Relaxed structures: Zn0.3125Cd0.125Mg0.5625S0.4375Se0.5625/CdS0.75Se0.125Te0.125 on InP(110)

Each layer is strained to the substrate's lattice, and an alloy is one quasirandom cell.

Bulk Zn0.3125Cd0.125Mg0.5625S0.4375Se0.5625, strained in its (110) plane (2 Cd, 9 Mg, 7 S, 9 Se and 5 Zn atoms), relaxed in r2SCAN+rVV10:
32
Lattice="8.3226 0 0 0 11.77 0 0 0 7.963" pbc="T T T"
Mg 4.16 0.145 0.912
S 2.088 4.389 0.921
Mg 0.061 5.787 0.912
Mg 4.094 5.804 0.947
Zn 8.318 0.065 0.971
Se 6.229 4.363 0.973
Se 2.026 10.385 0.962
Se 6.289 10.411 0.99
Se 8.287 1.581 2.914
Se 4.205 1.624 3.017
Mg 2.072 3.063 2.989
Se 4.137 7.297 3.011
Mg 2.072 8.839 3.043
Mg 6.246 8.765 2.96
Zn 6.266 3.005 3.052
Se 0.018 7.238 3.052
S 6.31 4.378 5.005
Zn 0.003 5.722 5.041
S 2.173 10.285 5.015
Se 6.164 10.319 4.962
Cd 0.066 11.73 4.995
Mg 4.1 0.081 5.06
S 2.019 4.42 5.057
Mg 4.162 5.737 5.06
S 4.136 1.686 6.938
Zn 6.201 2.947 6.908
S 0.073 7.212 6.883
Mg 2.069 8.726 6.912
Se 0.017 1.631 7.033
Zn 2.115 3.014 6.967
S 4.083 7.269 6.967
Cd 6.26 8.632 6.977

Bulk CdS0.75Se0.125Te0.125, strained in its (110) plane (16 Cd, 12 S, 2 Se and 2 Te atoms), relaxed in r2SCAN+rVV10:
32
Lattice="8.3226 0 0 0 11.77 0 0 0 8.5875" pbc="T T T"
S 2.044 4.43 1.118
S 6.277 4.442 1.129
Cd 4.155 5.854 1.134
Cd 0.005 5.952 1.088
S 2.033 10.244 1.107
S 6.291 10.236 1.108
Cd 0.006 11.75 1.077
Cd 4.159 11.581 1.217
Cd 6.249 2.8 3.071
S 0.02 1.381 3.189
S 4.137 1.393 3.186
Cd 2.066 2.889 3.152
S 0.015 7.393 3.176
S 4.148 7.409 3.167
Cd 6.261 8.822 3.219
Cd 2.063 8.852 3.21
Cd 4.167 11.642 5.214
Se 2.041 4.406 5.323
Te 6.273 4.409 5.329
Cd 4.07 6.061 5.308
S 6.289 10.248 5.33
S 2.036 10.256 5.331
Cd 8.32 0.031 5.355
Cd 0.083 6.153 5.368
S 0.027 1.374 7.538
Te 4.141 1.38 7.537
Cd 6.296 8.921 7.513
Cd 2.03 8.953 7.521
Cd 1.938 3.053 7.578
S 0.016 7.408 7.566
Se 4.148 7.401 7.566
Cd 6.391 2.966 7.678

A superlattice of the two layers (36 Cd, 18 Mg, 38 S, 22 Se, 4 Te and 10 Zn atoms), relaxed in r2SCAN:
128
Lattice="8.3226 0 0 0 11.77 0 0 0 33.101" pbc="T T T"
Zn 8.302 0.103 0.952
S 2.032 4.534 1.01
Mg 4.083 5.858 0.955
Mg 0.055 5.97 0.951
Se 6.345 10.364 1.037
Se 6.264 4.513 1.144
Se 1.969 10.404 1.143
Mg 4.175 11.71 1.246
Se 8.272 1.641 2.888
Mg 2.042 3.136 3.031
Mg 6.266 8.753 3.029
Se 4.192 1.699 3.111
Se 4.135 7.328 3.051
Zn 6.27 3.079 3.153
Se 0.025 7.273 3.169
Mg 2.059 8.836 3.165
Cd 0.053 0.016 4.986
Se 6.143 10.371 4.989
Mg 4.077 0.137 5.144
S 2.026 4.45 5.126
S 6.314 4.427 5.107
Zn 0.018 5.762 5.143
Mg 4.165 5.775 5.103
S 2.163 10.336 5.092
S 4.142 1.716 7.027
Zn 2.118 3.037 7.035
Zn 6.205 2.978 6.989
S 0.074 7.265 6.974
S 4.08 7.315 7.01
Cd 6.255 8.696 7.03
Mg 2.067 8.776 6.99
Se 0.018 1.654 7.066
S 2.094 4.426 8.948
Zn 0 0.105 8.985
Mg 4.167 0.181 8.96
Se 6.231 4.41 9.003
Mg 0.07 5.821 8.952
Mg 4.092 5.85 8.956
Se 2.037 10.43 8.997
Se 6.293 10.446 9.033
Se 8.293 1.618 10.928
Se 4.202 1.663 11.046
Mg 2.07 3.1 11.014
Se 4.147 7.35 11.02
Mg 6.268 8.801 11.014
Zn 6.269 3.036 11.068
Se 0.039 7.287 11.075
Mg 2.082 8.892 11.074
Cd 0.068 0.01 13.024
S 6.322 4.431 13
Se 6.172 10.353 13.026
Mg 4.096 0.097 13.065
S 2.041 4.46 13.073
Zn 0.024 5.771 13.066
Mg 4.18 5.771 13.053
S 2.169 10.315 13.059
S 4.165 1.714 14.925
Zn 6.194 3.023 14.901
S 0.077 7.245 14.9
Mg 2.091 8.712 14.935
Se 0.02 1.716 15.039
Zn 2.156 3.033 14.968
S 4.099 7.278 14.97
Cd 6.256 8.643 15.035
Cd 4.151 11.759 16.84
S 6.225 4.311 16.863
S 2.101 10.224 16.861
S 2.11 4.284 16.953
Cd 0.02 5.742 16.977
S 6.23 10.27 17.002
Cd 0.021 11.688 16.987
Cd 4.155 5.803 17.055
Cd 6.255 2.729 18.865
S 4.142 1.322 18.994
Cd 2.075 2.812 19.039
S 0.02 7.357 18.965
S 4.147 7.381 19.046
Cd 2.07 8.856 19.002
S 0.025 1.314 19.113
Cd 6.26 8.809 19.084
Cd 4.168 11.575 21.029
Te 6.283 4.363 21.123
Se 2.027 4.383 21.172
Cd 4.076 6.01 21.177
Cd 0.071 6.144 21.189
S 2.031 10.196 21.17
S 6.295 10.194 21.215
Cd 8.321 11.755 21.278
Te 4.137 1.334 23.35
S 0.025 1.352 23.434
Cd 1.947 3.024 23.428
Se 4.147 7.346 23.436
S 0.015 7.36 23.414
Cd 2.034 8.905 23.373
Cd 6.29 8.87 23.394
Cd 6.378 2.942 23.5
Cd 0.002 5.91 25.533
S 2.04 4.385 25.57
S 6.273 4.393 25.566
Cd 4.151 5.807 25.597
S 2.031 10.203 25.551
S 6.282 10.208 25.558
Cd 4.15 11.565 25.642
Cd 0.004 11.718 25.556
Cd 6.243 2.786 27.542
S 4.133 1.365 27.625
Cd 2.06 2.861 27.62
S 0.006 7.341 27.635
S 4.142 7.359 27.631
S 0.012 1.353 27.667
Cd 2.055 8.807 27.658
Cd 6.255 8.778 27.655
Cd 4.154 11.623 29.663
Cd 8.314 0.001 29.836
Se 2.03 4.37 29.796
Te 6.268 4.352 29.836
Cd 4.068 6.018 29.78
Cd 0.067 6.114 29.844
S 2.027 10.225 29.774
S 6.279 10.226 29.75
Cd 6.296 8.907 31.926
Te 4.11 1.316 32.015
S 0.025 7.39 32.044
Se 4.129 7.402 32.019
Cd 2.02 8.989 32.005
S 0.03 1.304 32.054
Cd 1.934 3.016 32.061
Cd 6.371 2.877 32.195
